Relaxed structures: AgCdGaTe2Se

Biaxial strain was applied to AgCdGaTe2Se in the (100) plane. Positive strain is tensile. Indices refer to the conventional cell of the ordered crystal (Cc). The atoms and the rest of the lattice relaxed, so that the only stress is the imposed one.

AgCdGaTe2Se (Cc), -3% biaxial strain in the (100) plane, relaxed in HSE06 (VASP):
{"group": "Cc", "cell": {"a": 7.876, "b": 12.706, "c": 7.469, "beta": 110.12}, "sites": [["Ag", "4a", 0.1101, 0.0879, 0.5236], ["Cd", "4a", 0.0922, 0.4184, 0.4919], ["Ga", "4a", 0.0662, 0.2558, 0.0104], ["Se", "4a", 0.4638, 0.0863, 0.616], ["Te", "4a", 0.4333, 0.2484, 0.1318], ["Te", "4a", 0.4665, 0.4121, 0.6331]]}

AgCdGaTe2Se (Cc), -3% biaxial strain in the (100) plane, relaxed in PBEsol (GPAW):
{"group": "Cc", "cell": {"a": 7.77, "b": 12.555, "c": 7.377, "beta": 109.41}, "sites": [["Ag", "4a", 0.1094, 0.0895, 0.5217], ["Cd", "4a", 0.094, 0.4198, 0.4919], ["Ga", "4a", 0.067, 0.255, 0.01], ["Se", "4a", 0.4591, 0.0851, 0.6179], ["Te", "4a", 0.4353, 0.248, 0.1297], ["Te", "4a", 0.4674, 0.4156, 0.6355]]}

AgCdGaTe2Se (Cc), -3% biaxial strain in the (100) plane, relaxed in r2SCAN (VASP):
{"group": "Cc", "cell": {"a": 7.871, "b": 12.669, "c": 7.463, "beta": 110.1}, "sites": [["Ag", "4a", 0.1109, 0.0884, 0.5253], ["Cd", "4a", 0.093, 0.4184, 0.4911], ["Ga", "4a", 0.0656, 0.2556, 0.0096], ["Se", "4a", 0.4625, 0.0861, 0.6152], ["Te", "4a", 0.4327, 0.2484, 0.1308], ["Te", "4a", 0.4674, 0.4127, 0.6348]]}

AgCdGaTe2Se (Cc), -1.5% biaxial strain in the (100) plane, relaxed in HSE06 (VASP):
{"group": "Cc", "cell": {"a": 7.797, "b": 12.902, "c": 7.584, "beta": 110.58}, "sites": [["Ag", "4a", 0.1025, 0.0871, 0.5194], ["Cd", "4a", 0.0881, 0.4197, 0.4896], ["Ga", "4a", 0.0688, 0.2565, 0.0134], ["Se", "4a", 0.4646, 0.0871, 0.6158], ["Te", "4a", 0.4398, 0.2479, 0.1368], ["Te", "4a", 0.4683, 0.4107, 0.6319]]}

AgCdGaTe2Se (Cc), -1.5% biaxial strain in the (100) plane, relaxed in PBEsol (GPAW):
{"group": "Cc", "cell": {"a": 7.69, "b": 12.749, "c": 7.491, "beta": 109.98}, "sites": [["Ag", "4a", 0.102, 0.0883, 0.5173], ["Cd", "4a", 0.0891, 0.4209, 0.4899], ["Ga", "4a", 0.0697, 0.2556, 0.0132], ["Se", "4a", 0.4598, 0.0859, 0.6176], ["Te", "4a", 0.4425, 0.2481, 0.1346], ["Te", "4a", 0.4691, 0.4142, 0.6341]]}

AgCdGaTe2Se (Cc), -1.5% biaxial strain in the (100) plane, relaxed in r2SCAN (VASP):
{"group": "Cc", "cell": {"a": 7.789, "b": 12.865, "c": 7.578, "beta": 110.59}, "sites": [["Ag", "4a", 0.103, 0.0872, 0.5207], ["Cd", "4a", 0.0885, 0.4197, 0.4891], ["Ga", "4a", 0.0684, 0.2565, 0.0125], ["Se", "4a", 0.4633, 0.0868, 0.6152], ["Te", "4a", 0.4397, 0.2483, 0.1358], ["Te", "4a", 0.4693, 0.4111, 0.6336]]}

AgCdGaTe2Se (Cc), +1.5% biaxial strain in the (100) plane, relaxed in HSE06 (VASP):
{"group": "Cc", "cell": {"a": 7.662, "b": 13.295, "c": 7.815, "beta": 111.51}, "sites": [["Ag", "4a", 0.0899, 0.086, 0.4882], ["Cd", "4a", 0.0984, 0.4213, 0.5132], ["Ga", "4a", 0.1079, 0.2575, 0.9826], ["Se", "4a", 0.2126, 0.4117, 0.8838], ["Te", "4a", 0.2075, 0.0913, 0.8697], ["Te", "4a", 0.2294, 0.2523, 0.3557]]}

AgCdGaTe2Se (Cc), +1.5% biaxial strain in the (100) plane, relaxed in PBEsol (GPAW):
{"group": "Cc", "cell": {"a": 7.546, "b": 13.137, "c": 7.719, "beta": 111.11}, "sites": [["Ag", "4a", 0.0897, 0.0867, 0.4894], ["Cd", "4a", 0.0986, 0.4222, 0.5123], ["Ga", "4a", 0.1079, 0.2563, 0.9836], ["Se", "4a", 0.2169, 0.4128, 0.8819], ["Te", "4a", 0.2063, 0.0875, 0.8671], ["Te", "4a", 0.2263, 0.2514, 0.3588]]}

AgCdGaTe2Se (Cc), +1.5% biaxial strain in the (100) plane, relaxed in r2SCAN (VASP):
{"group": "Cc", "cell": {"a": 7.641, "b": 13.257, "c": 7.809, "beta": 111.55}, "sites": [["Ag", "4a", 0.09, 0.0858, 0.4875], ["Cd", "4a", 0.099, 0.4215, 0.5138], ["Ga", "4a", 0.1079, 0.2574, 0.9831], ["Se", "4a", 0.2139, 0.4118, 0.8842], ["Te", "4a", 0.2065, 0.0907, 0.8683], ["Te", "4a", 0.2284, 0.2517, 0.3563]]}

AgCdGaTe2Se (Cc), +3% biaxial strain in the (100) plane, relaxed in HSE06 (VASP):
{"group": "Cc", "cell": {"a": 7.604, "b": 13.492, "c": 7.931, "beta": 111.96}, "sites": [["Ag", "4a", 0.095, 0.0857, 0.4914], ["Cd", "4a", 0.101, 0.422, 0.514], ["Ga", "4a", 0.1073, 0.2579, 0.9813], ["Se", "4a", 0.2114, 0.4112, 0.8835], ["Te", "4a", 0.2056, 0.0922, 0.8703], ["Te", "4a", 0.2254, 0.2524, 0.3527]]}

AgCdGaTe2Se (Cc), +3% biaxial strain in the (100) plane, relaxed in PBEsol (GPAW):
{"group": "Cc", "cell": {"a": 7.482, "b": 13.331, "c": 7.833, "beta": 111.65}, "sites": [["Ag", "4a", 0.0946, 0.0861, 0.4922], ["Cd", "4a", 0.1019, 0.4229, 0.5131], ["Ga", "4a", 0.1078, 0.2565, 0.9829], ["Se", "4a", 0.2152, 0.4122, 0.8814], ["Te", "4a", 0.204, 0.0881, 0.8672], ["Te", "4a", 0.2221, 0.2512, 0.3564]]}

AgCdGaTe2Se (Cc), +3% biaxial strain in the (100) plane, relaxed in r2SCAN (VASP):
{"group": "Cc", "cell": {"a": 7.576, "b": 13.453, "c": 7.924, "beta": 112.01}, "sites": [["Ag", "4a", 0.0954, 0.0854, 0.4909], ["Cd", "4a", 0.1022, 0.4223, 0.5149], ["Ga", "4a", 0.1071, 0.2577, 0.9816], ["Se", "4a", 0.2124, 0.4112, 0.8837], ["Te", "4a", 0.2046, 0.0913, 0.8687], ["Te", "4a", 0.2239, 0.2518, 0.3533]]}

AgCdGaTe2Se (Cc), +3% biaxial strain in the (100) plane, other dimensions held, relaxed in HSE06 (VASP):
{"group": "Cc", "cell": {"a": 7.757, "b": 13.492, "c": 7.931, "beta": 111.61}, "sites": [["Ag", "4a", 0.0906, 0.0858, 0.4906], ["Cd", "4a", 0.0977, 0.4212, 0.512], ["Ga", "4a", 0.1081, 0.2577, 0.9818], ["Se", "4a", 0.2115, 0.4113, 0.883], ["Te", "4a", 0.2078, 0.092, 0.8712], ["Te", "4a", 0.23, 0.2522, 0.3546]]}

AgCdGaTe2Se (Cc), +3% biaxial strain in the (100) plane, other dimensions held, relaxed in PBEsol (GPAW):
{"group": "Cc", "cell": {"a": 7.644, "b": 13.331, "c": 7.833, "beta": 111.1}, "sites": [["Ag", "4a", 0.09, 0.0861, 0.4913], ["Cd", "4a", 0.0982, 0.4221, 0.5112], ["Ga", "4a", 0.1079, 0.2564, 0.9831], ["Se", "4a", 0.2164, 0.4123, 0.8814], ["Te", "4a", 0.2065, 0.0879, 0.868], ["Te", "4a", 0.2267, 0.2507, 0.3583]]}

AgCdGaTe2Se (Cc), +3% biaxial strain in the (100) plane, other dimensions held, relaxed in r2SCAN (VASP):
{"group": "Cc", "cell": {"a": 7.741, "b": 13.453, "c": 7.924, "beta": 111.62}, "sites": [["Ag", "4a", 0.0902, 0.0857, 0.4894], ["Cd", "4a", 0.0982, 0.4215, 0.5127], ["Ga", "4a", 0.1083, 0.2574, 0.9824], ["Se", "4a", 0.213, 0.4113, 0.8836], ["Te", "4a", 0.2067, 0.0911, 0.8694], ["Te", "4a", 0.2292, 0.2515, 0.3557]]}
